Relaxed structures from a DFT study of interstitial H near the interface of HfO2 on Si(001)

They can include metastable forms and reference structures, such as a clean host or a free molecule. Learned potentials proposed many of the starting structures, and made any amorphous part.

A periodic cell (H9Hf78O180Si208, charge +1), relaxed in HSE06:
475
Lattice="10.8885 10.8885 0 -10.8885 10.8885 0 -0.3885 -0.5417 31.6355" pbc="T T T"
O 1.329 9.355 0.176
O 1.334 20.245 0.176
O 1.178 4.137 0.292
O 1.209 15.068 0.29
Si -3.259 8.386 0.394
Si 7.642 8.386 0.403
Si 0.156 10.478 0.41
Si -5.528 10.713 0.443
Si 0.161 21.367 0.411
Si 5.371 10.707 0.452
Si 2.395 3.069 0.553
Si 2.378 13.952 0.605
Si -0.03 5.181 0.653
Si 2.388 8.224 0.701
Si -5.058 15.854 0.733
Si 5.826 15.871 0.745
Si -0.027 16.082 0.673
Si 2.387 19.112 0.712
Si -3.446 14.068 0.761
Si 7.426 14.073 0.77
Si 1.23 1.311 1.687
Si -1.567 9.478 1.699
Si 9.329 9.48 1.707
Si 1.21 12.195 1.71
Si -1.589 4.027 1.935
Si 3.969 4.099 1.929
Si -4.194 6.801 1.913
Si 6.693 6.792 1.899
Si -6.962 9.504 1.892
Si 3.925 9.5 1.889
Si -4.357 12.224 1.859
Si 6.531 12.221 1.869
Si -1.584 14.911 1.943
Si 3.969 14.994 1.947
Si 1.133 6.743 1.966
Si 1.132 17.64 1.986
Si -2.877 10.868 3.122
Si 8.018 10.869 3.127
Si -0.164 2.602 3.153
Si -5.61 8.127 3.243
Si 5.282 8.122 3.236
Si -0.263 8.151 3.204
Si -8.341 10.907 3.187
Si 2.549 10.904 3.19
Si -0.172 13.49 3.173
Si -0.264 19.046 3.219
Si 2.584 5.441 3.272
Si -2.839 5.472 3.305
Si -5.676 13.547 3.291
Si 5.217 13.551 3.3
Si 2.582 16.335 3.287
Si -2.841 16.361 3.302
Si 1.191 4.015 4.53
Si -4.223 9.515 4.534
Si 1.154 9.519 4.522
Si 6.665 9.513 4.531
Si 1.19 14.904 4.54
Si 1.156 20.414 4.528
Si 3.909 6.803 4.625
Si -7.018 12.206 4.636
Si -1.541 12.186 4.556
Si 3.872 12.206 4.638
Si 9.357 12.192 4.551
Si -4.263 14.951 4.574
Si 6.629 14.954 4.582
Si 3.91 17.696 4.634
Si -1.505 6.804 4.661
Si -1.511 17.693 4.664
Si -0.128 5.396 5.931
Si 2.516 8.166 5.922
Si -5.599 10.845 5.923
Si -0.19 10.845 5.93
Si 5.291 10.844 5.922
Si 10.7 10.851 5.933
Si -2.891 13.576 5.912
Si 8.005 13.577 5.912
Si -0.133 16.286 5.934
Si 2.516 19.059 5.928
Si 2.52 2.697 5.958
Si 5.267 5.413 5.953
Si -2.904 8.167 5.95
Si 7.982 8.169 5.953
Si 2.521 13.584 5.963
Si 5.268 16.303 5.958
Si 1.162 1.331 7.292
Si -1.519 4.05 7.267
Si 3.899 4.054 7.312
Si -4.256 6.793 7.291
Si 1.204 6.77 7.305
Si 6.629 6.792 7.288
Si -6.979 9.5 7.275
Si -1.538 9.5 7.317
Si 3.909 9.497 7.271
Si 9.35 9.503 7.317
Si -4.252 12.218 7.288
Si 1.16 12.216 7.29
Si 6.64 12.217 7.287
Si -1.524 14.937 7.266
Si 3.9 14.942 7.315
Si 1.202 17.661 7.306
Si -0.179 2.7 8.649
Si -2.875 5.426 8.612
Si -5.635 8.133 8.643
Si 5.252 8.132 8.642
Si -8.338 10.864 8.619
Si 2.549 10.861 8.617
Si -0.182 13.587 8.645
Si -2.877 16.314 8.61
Si 2.557 5.418 8.686
Si -0.178 8.125 8.66
Si -2.901 10.862 8.673
Si 7.988 10.862 8.675
Si -5.616 13.573 8.656
Si 5.275 13.572 8.655
Si 2.555 16.308 8.685
Si -0.179 19.016 8.661
Si -1.529 1.35 10.011
Si 1.179 4.043 10.028
Si -4.231 4.08 9.968
Si -6.956 6.775 10.034
Si -1.534 6.753 10.016
Si 3.933 6.775 10.034
Si -9.677 9.499 9.982
Si -4.289 9.49 10.012
Si 1.211 9.498 9.981
Si 6.599 9.488 10.011
Si -7.003 12.209 10.002
Si -1.53 12.238 10.009
Si 3.886 12.207 9.998
Si 1.176 14.931 10.024
Si -4.233 14.969 9.967
Si -1.536 17.641 10.013
Si -0.133 -0.012 11.331
Si -2.874 2.75 11.34
Si -2.944 8.088 11.348
Si 7.944 8.086 11.348
Si -0.135 10.877 11.328
Si -2.875 13.638 11.338
Si 2.54 2.672 11.386
Si -5.585 5.394 11.37
Si -0.166 5.408 11.398
Si 5.304 5.392 11.371
Si -8.328 8.15 11.36
Si 2.561 8.15 11.36
Si 5.225 10.849 11.37
Si -5.663 10.851 11.372
Si 2.539 13.561 11.38
Si -0.17 16.295 11.395
Si -1.536 9.49 12.573
Si 9.353 9.487 12.573
Si -4.309 12.314 12.614
Si 6.579 12.311 12.612
Si 3.937 4.024 12.709
Si 1.244 6.765 12.714
Si 3.933 14.913 12.705
Si 1.24 17.652 12.711
Si 1.192 1.319 12.782
Si -1.523 4.057 12.782
Si -4.262 6.728 12.79
Si 6.626 6.726 12.79
Si -7.006 9.485 12.778
Si 3.882 9.484 12.778
Si 1.191 12.21 12.777
Si -1.526 14.946 12.781
Si -2.902 10.93 13.795
Si 7.987 10.928 13.792
Si -0.196 8.148 13.939
Si -0.199 19.03 13.94
Si 2.648 5.403 14.081
Si -5.665 8.083 14.126
Si 5.221 8.081 14.124
Si -5.619 13.578 14.12
Si 5.264 13.577 14.112
Si 2.642 16.29 14.078
Si -0.128 2.721 14.157
Si -2.889 5.372 14.188
Si -8.347 10.854 14.181
Si 2.54 10.86 14.177
Si -0.129 13.611 14.155
Si -2.893 16.256 14.191
Si -4.21 9.594 15.141
Si 6.677 9.592 15.134
Si -1.647 1.313 15.285
Si -1.648 12.207 15.285
Si -1.416 6.77 15.388
Si -9.77 9.412 15.408
Si 1.119 9.422 15.407
Si -1.422 17.654 15.391
Si 1.31 4.086 15.501
Si -6.926 12.187 15.547
Si 3.956 12.192 15.546
Si 1.304 14.979 15.503
Si -4.295 4.018 15.568
Si -6.967 6.716 15.606
Si 3.928 6.715 15.612
Si -4.297 14.911 15.584
Si 8.111 8.344 16.414
Si -2.761 8.357 16.416
Si -0.557 10.605 16.548
Si 10.326 10.59 16.545
Si 1.991 7.618 16.623
Si 1.986 18.498 16.631
Si 0.343 5.87 16.686
Si -5.336 10.874 16.74
Si 5.547 10.873 16.727
Si 0.329 16.751 16.702
Si -3.211 13.178 16.76
Si 7.674 13.175 16.751
Si 2.915 2.959 16.878
Si 2.911 13.857 16.878
Si 5.142 5.197 17.091
Si 5.147 16.086 17.066
O -1.701 9.495 17.196
O 9.177 9.48 17.189
O -3.882 7.669 17.327
O 6.98 7.654 17.313
O -4.253 11.997 17.308
O 6.624 12.001 17.296
O 4.036 14.909 17.548
O 4.032 4.013 17.553
H -2.521 2.836 17.94
O 5.001 9.9 17.949
O -0.283 0.397 18.013
H 2.186 8.045 18.027
O -5.881 9.901 17.968
O -0.286 11.317 18.013
H -2.516 13.72 17.953
H 2.195 18.929 18.031
O -0.01 5.43 18.2
O -0.037 16.305 18.211
O 2.36 2.308 18.272
O 2.362 13.234 18.291
O -5.135 5.754 18.484
O 5.73 5.751 18.519
Hf -4.91 8.027 19.002
Hf 5.98 7.992 19.016
Hf -1.653 10.244 19.302
Hf 9.241 10.205 19.298
Hf 1.007 1.385 19.444
O 7.736 8.949 19.4
O -3.174 9.008 19.41
O 1.68 10.311 19.546
Hf 1.001 12.293 19.451
O -6.976 7.892 19.592
O 3.911 7.897 19.567
O -9.205 10.288 19.552
Hf -7.201 10.008 19.722
Hf 3.685 9.999 19.693
O -0.289 2.841 19.77
O 8.092 11.761 19.845
O -0.3 13.738 19.801
Hf -0.746 4.868 19.941
O -2.278 6.168 19.85
O -2.791 11.792 19.906
O 4.32 11.958 19.924
O -2.324 17.021 19.854
O -6.552 11.951 19.958
O 5.975 13.903 19.991
Hf -0.78 15.748 19.957
O -4.918 13.894 20.075
Hf -6.953 14.055 20.224
Hf 3.95 14.066 20.17
O -0.788 8.773 20.332
O -0.768 19.621 20.33
Hf -4.041 4.976 20.358
O 2.477 4.56 20.491
O 2.504 15.477 20.496
Hf -4.065 15.835 20.457
O -2.376 3.78 20.57
O -5.398 9.733 20.641
O 5.507 9.737 20.592
O -4.366 7.124 20.684
O 6.511 7.121 20.735
Hf 6.25 11.803 20.728
O -2.378 14.661 20.67
O -0.398 0.375 20.766
O -0.387 11.283 20.774
Hf -4.631 11.783 20.797
O 4.841 15.95 21.008
O 4.808 5.061 21.057
Hf 3.337 6.625 21.129
O -8.799 12.86 21.061
O 2.089 12.884 21.074
Hf 3.367 17.516 21.146
Hf -2.524 7.855 21.154
Hf -2.516 18.722 21.163
Hf -1.667 2.021 21.317
Hf -1.666 12.9 21.396
O 0.343 5.29 21.542
Hf -10.024 9.574 21.481
Hf 0.868 9.608 21.485
O 0.346 16.179 21.536
O 1.523 7.669 21.573
O -7.935 10.068 21.646
O 2.968 10.09 21.627
O 1.547 18.528 21.622
O -3.277 9.922 21.91
O 7.65 9.865 21.876
O 7.339 12.822 22.115
O -3.558 12.812 22.219
O 4.095 13.763 22.198
Hf 1.661 14.719 22.243
Hf 1.652 3.819 22.285
O -6.435 7.649 22.344
O 4.422 7.682 22.309
O -6.869 13.787 22.258
O -3.937 5.03 22.415
O -1.726 6.408 22.424
O -1.745 17.245 22.429
O -0.24 2.821 22.544
O -4 15.834 22.507
O 5.271 11.36 22.612
O -0.191 13.716 22.567
Hf 5.711 9.119 22.716
O -5.659 11.379 22.661
Hf 3.234 11.784 22.715
Hf -5.193 9.132 22.776
Hf -7.713 11.762 22.75
O 3.03 5.461 22.931
O -0.66 8.789 22.893
O -0.663 19.631 22.894
Hf 0.176 6.796 22.997
O 3.114 16.247 22.996
Hf 0.159 17.653 23.015
Hf 5.129 15.406 23.131
O -3.483 7.972 23.231
O 7.417 7.96 23.241
Hf -5.89 15.436 23.229
O -9.812 10.663 23.252
O 1.13 10.714 23.252
O -1.598 11.659 23.411
O 9.187 11.661 23.419
O 2.017 2.266 23.679
Hf 8.625 9.738 23.711
Hf -2.257 9.781 23.715
O 2.106 13.223 23.714
Hf -3.029 6.032 24.006
Hf 6.862 12.385 24.049
Hf -3.058 16.9 24.024
Hf 0.188 1.487 24.083
O 0.864 5.065 24.06
Hf -4.161 12.382 24.11
Hf 0.243 12.396 24.103
O 0.89 15.938 24.064
O 6.138 14.158 24.248
O 1.65 7.764 24.35
O -4.227 10.356 24.438
O 6.675 10.36 24.41
O -4.946 14.143 24.426
O 1.679 18.575 24.392
O -5.194 5.932 24.532
O 5.723 6.004 24.526
O -7.592 10.623 24.497
O 3.333 10.691 24.483
O 4.974 8.604 24.734
O -0.953 6.663 24.836
O -5.923 8.574 24.77
H 2.914 14.206 24.767
O -0.953 17.539 24.848
Hf 2.61 6.016 24.949
Hf 2.64 16.873 24.957
O 3.652 4.268 25.09
O -2.342 4.446 25.221
O -2.342 15.309 25.215
Hf -9.236 9.581 25.275
Hf 1.691 9.614 25.267
O 3.526 14.822 25.259
O 0.235 2.864 25.539
O -5.792 12.218 25.607
O 5.207 12.274 25.582
O 0.301 13.765 25.58
O -2.036 9.618 25.707
O 8.851 9.62 25.704
Hf -0.375 4.811 25.77
O -3.235 7.051 25.824
Hf 4.85 10.306 25.826
O -10.161 11.297 25.785
O 0.744 11.31 25.805
O -2.926 12.402 25.76
O 8.02 12.411 25.773
Hf -0.373 15.699 25.786
O -3.246 17.949 25.838
Hf -6.113 10.261 25.907
Hf -5.205 7.239 26.1
Hf 5.668 7.278 26.098
Hf -6.519 13.897 26.395
O 1.408 5.674 26.543
O -7.202 6.749 26.507
O 3.648 6.864 26.493
O 1.413 16.557 26.549
Hf -1.462 7.786 26.559
Hf -1.484 18.668 26.571
O 0.366 8.726 26.724
O 0.33 19.616 26.723
Hf -3.112 3.302 26.832
O -7.84 9.463 26.785
O 3.111 9.563 26.766
Hf 4.387 13.619 26.796
Hf -3.103 14.17 26.843
O 5.855 14.99 26.923
O -4.957 15.066 26.91
O 6.224 9.238 27.044
O -4.667 9.179 27.058
O 2.505 2.7 27.343
Hf -2.879 10.74 27.323
Hf 8.022 10.777 27.294
O -1.13 14.281 27.348
Hf 0.477 1.829 27.356
O -1.127 3.39 27.356
Hf 0.45 12.718 27.407
O -0.99 6.001 27.505
O 2.453 13.555 27.531
O -1.014 16.883 27.505
O -1.063 0.496 27.871
O -6.395 11.183 27.949
O -1.07 11.376 27.876
O 4.478 11.414 27.928
O -3.783 12.58 28.029
O 7.077 12.596 28.009
O -4.786 6.72 28.115
Hf 2.322 6.664 28.116
O 6.108 6.742 28.116
Hf 2.328 17.526 28.138
O -1.967 8.902 28.209
O 8.885 8.899 28.214
O -9.457 11.097 28.546
O 1.428 11.114 28.56
O -3.084 4.334 28.713
O 3.671 5.288 28.678
Hf -0.055 9.719 28.703
O -3.073 15.22 28.743
O 3.624 16.127 28.747
Hf -0.075 20.61 28.701
Hf -7.774 9.914 28.81
Hf 3.153 9.977 28.763
O -6.162 13.829 28.769
Hf -5.045 4.885 28.911
O 4.784 13.831 28.913
Hf -5.058 15.778 28.887
Hf -0.802 4.629 29.015
O -9.256 8.449 28.985
O 1.694 8.488 28.974
Hf -0.892 15.527 29.038
O 0.529 2.981 29.078
Hf 2.5 3.616 29.164
O 1.197 5.367 29.181
Hf -4.546 8.47 29.189
O 4.436 8.54 29.234
Hf 6.409 8.484 29.178
O -3.957 10.429 29.183
O 6.961 10.454 29.191
O 0.424 13.877 29.151
O 1.137 16.276 29.198
O -6.525 8.428 29.252
Hf -5.254 12.042 29.276
Hf 2.368 14.539 29.301
Hf 5.707 12.044 29.375
O -3.412 7.37 30.501
O 7.497 7.369 30.511
O -0.666 10.238 30.525
O 10.215 10.234 30.527
O -6.447 10.857 30.657
O 4.468 10.878 30.673
O -5.489 4.902 30.83
O -8.129 13.323 30.751
O 2.73 13.284 30.801
O -5.519 15.733 30.806
O -1.12 5.095 30.911
H -3.627 13.188 30.917
H 7.234 13.193 30.914
O -1.134 16.004 30.944
H 2.652 7.016 31.175
H 2.647 17.89 31.192
O -4.808 9.019 31.595
O 6.104 9.028 31.604

A periodic cell (H9Hf78O180Si208, charge -1), relaxed in HSE06:
475
Lattice="10.8885 10.8885 0 -10.8885 10.8885 0 -0.3885 -0.5417 31.6355" pbc="T T T"
O -4.322 9.64 0.06
O 6.612 9.678 0.107
O 1.406 9.381 0.167
O 1.407 20.287 0.164
O 1.236 4.173 0.338
O 1.232 15.053 0.32
Si -3.204 8.425 0.409
Si 7.692 8.435 0.414
Si 0.217 10.487 0.392
Si 0.203 21.375 0.405
Si -5.396 10.81 0.545
Si 2.438 3.085 0.574
Si 5.542 10.843 0.584
Si 2.438 13.966 0.558
Si 0.038 5.23 0.697
Si 2.482 8.274 0.709
Si 5.902 15.849 0.744
Si -5.007 15.867 0.718
Si 0.015 16.094 0.658
Si 2.461 19.157 0.704
Si -3.382 14.091 0.786
Si 7.532 14.088 0.827
Si 1.264 1.329 1.692
Si -1.493 9.491 1.71
Si 9.4 9.482 1.731
Si 1.268 12.214 1.69
Si 4.032 4.109 1.938
Si -4.151 6.814 1.897
Si 6.736 6.816 1.887
Si -6.897 9.554 1.896
Si 4.009 9.572 1.892
Si 4.031 14.986 1.933
Si -1.518 4.075 1.984
Si 1.222 6.791 1.986
Si -4.248 12.276 1.967
Si 6.669 12.287 2.022
Si -1.535 14.948 1.961
Si 1.196 17.663 1.959
Si -0.108 2.623 3.179
Si -5.563 8.145 3.237
Si 5.33 8.15 3.235
Si -0.2 8.173 3.224
Si -8.301 10.926 3.194
Si -2.785 10.877 3.165
Si 2.593 10.929 3.195
Si 8.121 10.87 3.195
Si -0.117 13.508 3.165
Si -0.197 19.048 3.227
Si -2.803 5.508 3.324
Si 2.649 5.458 3.284
Si -5.624 13.583 3.336
Si 2.638 16.341 3.264
Si -2.808 16.389 3.31
Si 5.263 13.59 3.354
Si 1.247 4.036 4.543
Si -4.174 9.525 4.54
Si 1.205 9.546 4.539
Si 1.24 14.922 4.532
Si 1.205 20.428 4.539
Si -1.455 1.323 4.596
Si -4.218 4.106 4.616
Si -6.935 6.82 4.625
Si 3.965 6.828 4.634
Si 6.717 9.521 4.55
Si -6.981 12.226 4.648
Si -1.468 12.209 4.581
Si -4.218 14.987 4.606
Si -1.462 6.832 4.674
Si 3.907 12.225 4.657
Si -1.468 17.709 4.669
Si -2.846 2.703 5.926
Si -0.092 5.409 5.935
Si -8.331 8.176 5.929
Si 2.557 8.18 5.931
Si -5.561 10.854 5.923
Si 5.328 10.853 5.93
Si -2.848 13.59 5.922
Si -0.095 16.292 5.932
Si -0.13 -0.03 5.964
Si 2.562 2.713 5.975
Si -5.587 5.444 5.979
Si 5.308 5.44 5.978
Si -2.865 8.186 5.966
Si 8.025 8.176 5.97
Si -0.137 10.864 5.957
Si 2.555 13.603 5.974
Si 1.207 1.346 7.313
Si -1.484 4.064 7.276
Si 3.935 4.071 7.326
Si -4.223 6.816 7.307
Si 1.235 6.784 7.31
Si 6.668 6.809 7.312
Si -6.943 9.509 7.277
Si -1.505 9.52 7.33
Si 3.944 9.509 7.283
Si 9.385 9.515 7.33
Si -4.219 12.229 7.291
Si 1.2 12.236 7.312
Si 6.671 12.229 7.294
Si -1.486 14.949 7.275
Si 3.931 14.96 7.324
Si 1.232 17.67 7.307
Si -2.849 5.434 8.617
Si -8.304 10.868 8.627
Si 2.58 10.869 8.629
Si -2.847 16.317 8.623
Si -0.153 2.707 8.658
Si 2.579 5.426 8.695
Si -5.61 8.146 8.655
Si -0.154 8.132 8.666
Si 5.279 8.142 8.658
Si -2.88 10.872 8.683
Si 8.011 10.869 8.683
Si -5.588 13.578 8.662
Si -0.156 13.596 8.661
Si 5.299 13.58 8.66
Si 2.576 16.316 8.693
Si -0.153 19.018 8.667
Si -1.509 1.357 10.015
Si -4.211 4.088 9.969
Si 1.198 4.05 10.037
Si -6.939 6.786 10.038
Si -1.515 6.76 10.023
Si 3.951 6.782 10.042
Si -9.656 9.506 9.982
Si -4.271 9.501 10.025
Si 1.23 9.506 9.985
Si 6.619 9.499 10.025
Si -6.979 12.214 10.009
Si -1.514 12.247 10.018
Si 3.909 12.216 10.009
Si 1.196 14.941 10.037
Si -4.211 14.972 9.974
Si -1.514 17.648 10.024
Si -0.119 -0.013 11.331
Si -2.862 2.752 11.339
Si -0.126 10.876 11.331
Si -2.866 13.637 11.348
Si 2.553 2.671 11.391
Si -5.574 5.396 11.368
Si -0.158 5.408 11.405
Si 5.316 5.391 11.375
Si -2.934 8.086 11.354
Si 7.957 8.087 11.357
Si -8.321 8.152 11.363
Si 2.568 8.15 11.364
Si -5.655 10.851 11.383
Si 5.237 10.854 11.383
Si 2.552 13.562 11.388
Si -0.158 16.298 11.407
Si -1.53 9.488 12.576
Si 9.366 9.49 12.576
Si -4.307 12.314 12.619
Si 6.59 12.32 12.615
Si 3.943 4.025 12.713
Si 1.247 6.766 12.719
Si 3.943 14.92 12.705
Si 1.246 17.66 12.718
Si 1.198 1.317 12.784
Si -1.521 4.055 12.786
Si -4.259 6.725 12.794
Si 6.631 6.725 12.797
Si -7.007 9.482 12.784
Si 3.884 9.483 12.781
Si 1.195 12.208 12.778
Si -1.523 14.947 12.787
Si -2.912 10.917 13.792
Si 7.993 10.928 13.788
Si -0.203 8.139 13.945
Si -0.202 19.029 13.952
Si 2.644 5.399 14.081
Si -5.678 8.069 14.127
Si 5.215 8.074 14.125
Si -5.624 13.572 14.123
Si 5.27 13.585 14.111
Si 2.644 16.294 14.074
Si -0.132 2.713 14.156
Si -2.898 5.36 14.192
Si -8.355 10.846 14.188
Si 2.532 10.85 14.177
Si -0.133 13.603 14.152
Si -2.895 16.25 14.199
Si -4.229 9.581 15.135
Si 6.673 9.591 15.116
Si -1.651 1.308 15.289
Si -1.662 12.198 15.272
Si -1.434 6.759 15.389
Si -9.782 9.411 15.425
Si 1.107 9.41 15.416
Si -1.434 17.653 15.4
Si 1.298 4.082 15.493
Si -6.937 12.181 15.546
Si 3.952 12.196 15.52
Si 1.296 14.983 15.483
Si -4.304 4.018 15.59
Si -6.974 6.705 15.618
Si 3.916 6.708 15.615
Si -4.305 14.901 15.587
Si -2.811 8.319 16.416
Si 8.077 8.334 16.417
Si -0.6 10.576 16.53
Si 1.97 7.598 16.625
Si 10.297 10.576 16.558
Si 1.976 18.489 16.636
Si 0.315 5.849 16.693
Si -5.358 10.854 16.737
Si 5.528 10.869 16.697
Si 0.318 16.741 16.702
Si -3.224 13.161 16.756
Si 7.664 13.163 16.757
Si 2.889 13.846 16.847
Si 2.886 2.944 16.873
Si 5.122 5.181 17.087
Si 5.125 16.073 17.098
O -1.746 9.463 17.172
O 9.144 9.471 17.18
O -3.939 7.631 17.317
O 6.918 7.636 17.271
O -4.267 11.977 17.29
O 6.612 11.984 17.281
O 4.006 3.998 17.536
O 4.011 14.883 17.543
O -5.913 9.881 17.949
O 4.943 9.879 17.874
H -2.526 13.694 17.949
O -0.337 0.385 18.024
H -2.535 2.809 17.955
H 2.163 8.021 18.027
O -0.365 11.299 17.986
H 2.187 18.913 18.037
O -0.059 5.391 18.193
O 2.287 13.196 18.212
O -0.048 16.273 18.2
O 2.308 2.293 18.252
O -5.192 5.733 18.529
O 5.709 5.726 18.512
Hf -4.934 7.943 19.043
Hf 5.95 7.977 19.012
O 7.728 8.892 19.338
Hf -1.704 10.202 19.276
Hf 9.186 10.196 19.317
Hf 0.968 1.362 19.446
O -3.202 8.934 19.408
O 1.636 10.279 19.437
Hf 0.96 12.258 19.402
O 3.875 7.866 19.536
O -9.233 10.269 19.519
O -6.996 7.854 19.582
Hf 3.648 9.985 19.625
Hf -7.233 9.968 19.697
O -0.363 13.69 19.749
O -0.351 2.799 19.767
O -2.353 16.977 19.813
Hf -0.812 4.817 19.938
O -2.345 6.107 19.853
O -2.848 11.743 19.875
O 8.047 11.76 19.874
O -6.593 11.923 19.935
O 4.288 11.943 19.857
Hf -0.811 15.702 19.943
O -4.954 13.872 20.043
O 5.948 13.88 20.037
Hf -6.984 14.035 20.22
Hf 3.908 14.046 20.178
O -0.808 8.712 20.251
O -0.777 19.592 20.279
Hf -4.092 15.811 20.44
O 2.444 4.535 20.476
Hf -4.081 4.914 20.518
O 5.497 9.695 20.486
O 2.467 15.44 20.471
O -5.43 9.696 20.616
O -2.418 14.627 20.649
O -2.408 3.739 20.663
O 6.491 7.101 20.727
O -0.431 11.23 20.733
O -0.424 0.34 20.774
O -4.392 7.077 20.764
Hf -4.68 11.754 20.776
Hf 6.191 11.81 20.753
O 2.056 1.953 21.05
O 4.777 5.042 21.04
O 2.048 12.854 20.996
Hf 3.302 6.607 21.11
O 4.798 15.903 21.086
Hf -2.517 18.687 21.131
Hf -2.522 7.825 21.172
Hf 3.335 17.462 21.154
Hf -1.711 1.966 21.37
Hf 0.811 9.54 21.412
Hf -1.709 12.859 21.359
O 0.293 5.242 21.519
O 1.466 7.605 21.54
Hf -10.053 9.534 21.461
O 2.865 10.039 21.523
O 0.313 16.126 21.517
O -7.98 10.051 21.619
O 1.513 18.487 21.577
O 7.704 9.791 21.775
O -3.309 9.864 21.883
O -3.601 12.786 22.182
O 7.289 12.773 22.209
O 4.012 13.706 22.181
O -6.89 13.757 22.24
Hf 1.624 14.655 22.249
Hf 1.618 3.785 22.271
O -6.503 7.65 22.34
O 4.367 7.689 22.286
O -1.817 6.299 22.413
O -1.774 17.209 22.401
O 5.145 11.217 22.467
O -0.254 13.677 22.525
O -4.026 15.816 22.485
O -0.258 2.79 22.554
O -4.036 4.788 22.58
O -5.685 11.342 22.633
Hf 5.69 9.108 22.66
Hf -7.732 11.732 22.733
Hf 3.17 11.696 22.657
O -0.781 8.688 22.779
Hf -5.22 9.084 22.755
O -0.674 19.585 22.83
O 3.002 5.425 22.909
Hf 0.106 6.732 22.974
O 3.035 16.238 22.952
Hf 0.141 17.612 22.99
O -3.509 7.938 23.25
O 7.415 7.953 23.23
O 1.024 10.577 23.227
Hf -5.908 15.416 23.217
O -9.853 10.619 23.266
Hf 4.958 15.272 23.292
O -1.671 11.62 23.37
O 9.198 11.647 23.401
O 2.006 13.099 23.61
O 2 2.233 23.665
Hf -2.305 9.738 23.698
Hf 8.626 9.695 23.651
O 0.828 5.025 24.034
Hf -3.093 5.976 24.037
O 0.834 15.899 24.045
Hf -3.095 16.89 24.007
Hf 0.178 1.476 24.12
Hf 0.195 12.339 24.063
Hf -4.159 12.37 24.09
O 6.744 10.472 24.204
Hf 7.119 12.408 24.247
O 1.585 7.698 24.298
O 3.325 10.5 24.315
O 1.617 18.563 24.348
O -4.259 10.341 24.418
O 5.667 13.762 24.443
O -4.948 14.127 24.386
O -5.177 5.897 24.542
O 5.67 6.02 24.48
O -7.602 10.591 24.462
O 5.073 8.694 24.688
O -0.994 6.637 24.82
O -5.927 8.544 24.755
O -1.003 17.525 24.819
Hf 2.582 5.974 24.909
Hf 2.597 16.805 24.959
O 3.634 4.235 25.082
O -2.379 4.389 25.21
Hf -9.277 9.554 25.211
Hf 1.665 9.57 25.168
O 3.672 15.087 25.178
O -2.384 15.295 25.198
O 0.208 13.725 25.509
O 0.258 2.868 25.553
O -5.803 12.21 25.588
O -2.06 9.609 25.682
O 8.779 9.609 25.652
H 3.733 12.135 25.664
O -2.941 12.393 25.746
Hf -0.405 4.792 25.763
Hf 4.804 10.434 25.808
O -10.144 11.293 25.797
O 0.766 11.282 25.754
O 8.408 12.535 25.822
Hf -0.42 15.677 25.75
O -3.293 17.907 25.836
O -3.264 7.018 25.859
Hf -6.108 10.245 25.867
Hf -5.243 7.211 26.106
Hf 5.626 7.336 26.054
O 6.053 11.983 26.143
O 3.607 6.872 26.434
Hf 4.428 13.712 26.405
Hf -6.545 13.872 26.406
O 1.393 5.617 26.512
O -7.269 6.794 26.496
Hf -1.483 7.777 26.544
O 1.371 16.492 26.536
Hf -1.539 18.667 26.545
O 0.343 8.715 26.67
O -7.859 9.442 26.725
O 3.096 9.529 26.679
O 0.276 19.621 26.681
Hf -3.113 14.172 26.849
O -4.896 4.143 26.901
O -4.977 15.047 26.89
Hf -3.045 3.316 27
O -4.706 9.169 27.047
O 6.164 9.217 26.999
Hf 7.899 10.873 27.223
Hf -2.869 10.765 27.304
Hf 0.507 12.72 27.33
O -1.127 14.274 27.335
Hf 0.44 1.822 27.375
O 2.485 2.675 27.355
O -1.047 3.471 27.386
O 2.49 13.599 27.359
O -0.964 6.036 27.517
O -1.019 16.881 27.491
O -1.051 11.376 27.831
O -1.094 0.468 27.852
O -6.431 11.184 27.938
O 4.443 11.3 28.004
O -3.765 12.593 28.028
Hf 2.276 6.617 28.059
O -4.873 6.754 28.14
O 6.03 6.764 28.101
Hf 2.264 17.496 28.099
O -1.971 8.91 28.188
O 8.826 8.871 28.192
O 7.321 12.707 28.25
O 1.43 11.096 28.519
O 3.652 5.276 28.638
Hf 3.11 9.919 28.628
O -9.504 11.087 28.555
Hf -0.069 9.715 28.658
Hf -7.857 9.888 28.676
O 4.739 13.857 28.733
O -3.088 15.238 28.715
Hf -0.17 20.61 28.665
O -3.029 4.457 28.773
O -6.179 13.829 28.75
O 3.639 16.196 28.758
Hf -5.073 4.882 28.869
O 1.66 8.422 28.905
Hf -5.071 15.79 28.854
O 1.599 19.298 28.917
Hf -0.831 15.503 29.007
O 0.524 2.97 29.121
Hf -0.785 4.677 29.056
Hf 6.415 8.516 29.119
O -3.943 10.442 29.143
O 6.92 10.48 29.085
O 0.503 13.848 29.075
Hf 2.492 3.596 29.167
O 1.204 5.356 29.198
Hf -4.554 8.505 29.183
Hf 2.484 14.495 29.159
O 1.155 16.224 29.182
Hf -5.27 12.038 29.259
Hf 5.671 12.088 29.31
O -6.5 8.616 29.394
O 4.47 8.675 29.374
O -3.41 7.42 30.508
O 7.481 7.433 30.511
O -0.629 10.215 30.509
O 10.205 10.201 30.532
O 2.763 13.315 30.745
O -5.45 4.791 30.809
O -6.219 11.086 30.831
O -8.114 13.326 30.764
O -5.503 15.721 30.789
O 4.758 11.165 30.893
O -1.102 15.972 30.921
O -1.062 5.15 30.966
H -3.545 13.167 30.964
H 7.372 13.162 31.008
H 2.736 7.04 31.195
H 2.72 17.93 31.188
